Relaxed structures: Ni(001) on AlF3(11−20) (rhombohedral trifluoride structure)

The metal film is strained to fit the substrate, and the learned potential PET-MAD placed it. DFT then relaxed the substrate's upper half and the film's two nearest planes, with the rest of the film rigid.

The substrate's slab alone (8 Al and 24 F atoms), relaxed in r2SCAN+rVV10:
32
Lattice="0.2838 4.9942 0 -6.9337 0 0 0 0 27.8273" pbc="T T F"
F -3.936 0.873 5.5
F -6.182 4.122 5.5
F -1.734 0 6.392
Al -3.481 0.057 6.85
Al -6.637 4.937 6.851
F -5.201 0 7.476
F -0.208 1.531 7.646
F -2.976 3.464 7.646
F -3.035 1.031 8.248
F -0.15 3.963 8.249
F -5.059 2.497 8.707
Al -6.786 2.47 9.167
Al -3.332 2.525 9.167
F -1.592 2.497 9.636
F -6.526 0.996 10.129
F -3.591 3.998 10.129
F -3.709 1.528 10.637
F -6.409 3.466 10.637
F -1.734 0 11.107
Al -3.472 0.032 11.578
Al -6.646 4.962 11.578
F -5.201 0 12.027
F -0.293 1.462 12.497
F -2.891 3.532 12.498
F -3.118 0.965 13.104
F -0.065 4.029 13.104
F -5.059 2.497 13.266
Al -6.778 2.438 13.893
Al -3.339 2.555 13.894
F -1.591 2.497 14.355
F -6.322 1.612 15.238
F -3.796 3.377 15.241

The strained film alone (24 Ni atoms), relaxed in r2SCAN+rVV10:
24
Lattice="0.2838 4.9942 0 -6.9337 0 0 0 0 27.8273" pbc="T T F"
Ni -4.877 0.566 17.261
Ni -2.566 0.566 17.261
Ni -0.255 0.566 17.261
Ni -4.735 3.063 17.261
Ni -2.424 3.063 17.261
Ni -0.113 3.063 17.261
Ni -5.962 1.814 18.981
Ni -3.651 1.814 18.981
Ni -1.339 1.814 18.981
Ni -5.82 4.311 18.981
Ni -3.509 4.311 18.981
Ni -1.197 4.311 18.981
Ni -4.878 0.565 20.783
Ni -2.567 0.565 20.783
Ni -0.255 0.565 20.783
Ni -4.736 3.062 20.783
Ni -2.425 3.062 20.783
Ni -0.113 3.062 20.783
Ni -5.963 1.814 22.516
Ni -3.651 1.814 22.516
Ni -1.34 1.814 22.516
Ni -5.821 4.311 22.516
Ni -3.509 4.311 22.516
Ni -1.198 4.311 22.516
